Relaxed surfaces of BaSr2La3Te6 (P4/mmm)

Miller indices refer to the conventional cell with roughly a = 4.7 Å, c = 19.8 Å. A slab's termination, or an adsorbate's site, needn't be the most stable one. Unless it was free, the lattice is the bulk crystal's, which may come from another functional.

A (001) slab with BaTe beyond the crystal's formula (Ba2La3Sr2Te7), relaxed in r2SCAN+rVV10:
14
Lattice="4.6622 0 0 0 4.6622 0 0 0 35.5711" pbc="T T F"
Ba 0 0 7.906
Te 2.331 2.331 7.913
La 2.331 2.331 11.241
Te 0 0 11.261
Sr 0 0 14.515
Te 2.331 2.331 14.52
Te 0 0 17.786
La 2.331 2.331 17.786
Sr 0 0 21.056
Te 2.331 2.331 21.051
Te 0 0 24.31
La 2.331 2.331 24.33
Ba 0 0 27.665
Te 2.331 2.331 27.658

A (001) slab with BaLa2Sr2Te5 beyond the crystal's formula (Ba2La5Sr4Te11), relaxed in r2SCAN+rVV10:
22
Lattice="4.6622 0 0 0 4.6622 0 0 0 48.8271" pbc="T T F"
Sr 0 0 7.94
Te 2.331 2.331 7.867
Te 0 0 11.13
La 2.331 2.331 11.232
Ba 0 0 14.52
Te 2.331 2.331 14.528
La 2.331 2.331 17.812
Te 0 0 17.916
Te 2.331 2.331 21.123
Sr 0 0 21.159
Te 0 0 24.414
La 2.331 2.331 24.414
Sr 0 0 27.668
Te 2.331 2.331 27.704
Te 0 0 30.911
La 2.331 2.331 31.016
Ba 0 0 34.307
Te 2.331 2.331 34.299
La 2.331 2.331 37.595
Te 0 0 37.698
Sr 0 0 40.887
Te 2.331 2.331 40.96

A (001) slab with LaSr2Te3 beyond the crystal's formula (BaLa4Sr4Te9), relaxed in r2SCAN+rVV10:
18
Lattice="4.6622 0 0 0 4.6622 0 0 0 42.1328" pbc="T T F"
Te 2.331 2.331 7.851
Sr 0 0 7.968
Te 0 0 11.174
La 2.331 2.331 11.187
Sr 0 0 14.433
Te 2.331 2.331 14.466
Te 0 0 17.677
La 2.331 2.331 17.755
Ba 0 0 21.066
Te 2.331 2.331 21.066
La 2.331 2.331 24.378
Te 0 0 24.456
Sr 0 0 27.7
Te 2.331 2.331 27.667
La 2.331 2.331 30.946
Te 0 0 30.958
Sr 0 0 34.165
Te 2.331 2.331 34.282

A (001) slab with LaTe beyond the crystal's formula (BaLa4Sr2Te7), relaxed in r2SCAN+rVV10:
14
Lattice="4.6622 0 0 0 4.6622 0 0 0 35.5711" pbc="T T F"
Te 0 0 7.761
La 2.331 2.331 8.099
Sr 0 0 11.113
Te 2.331 2.331 11.23
Te 0 0 14.386
La 2.331 2.331 14.474
Ba 0 0 17.786
Te 2.331 2.331 17.786
La 2.331 2.331 21.097
Te 0 0 21.185
Te 2.331 2.331 24.341
Sr 0 0 24.458
La 2.331 2.331 27.472
Te 0 0 27.81
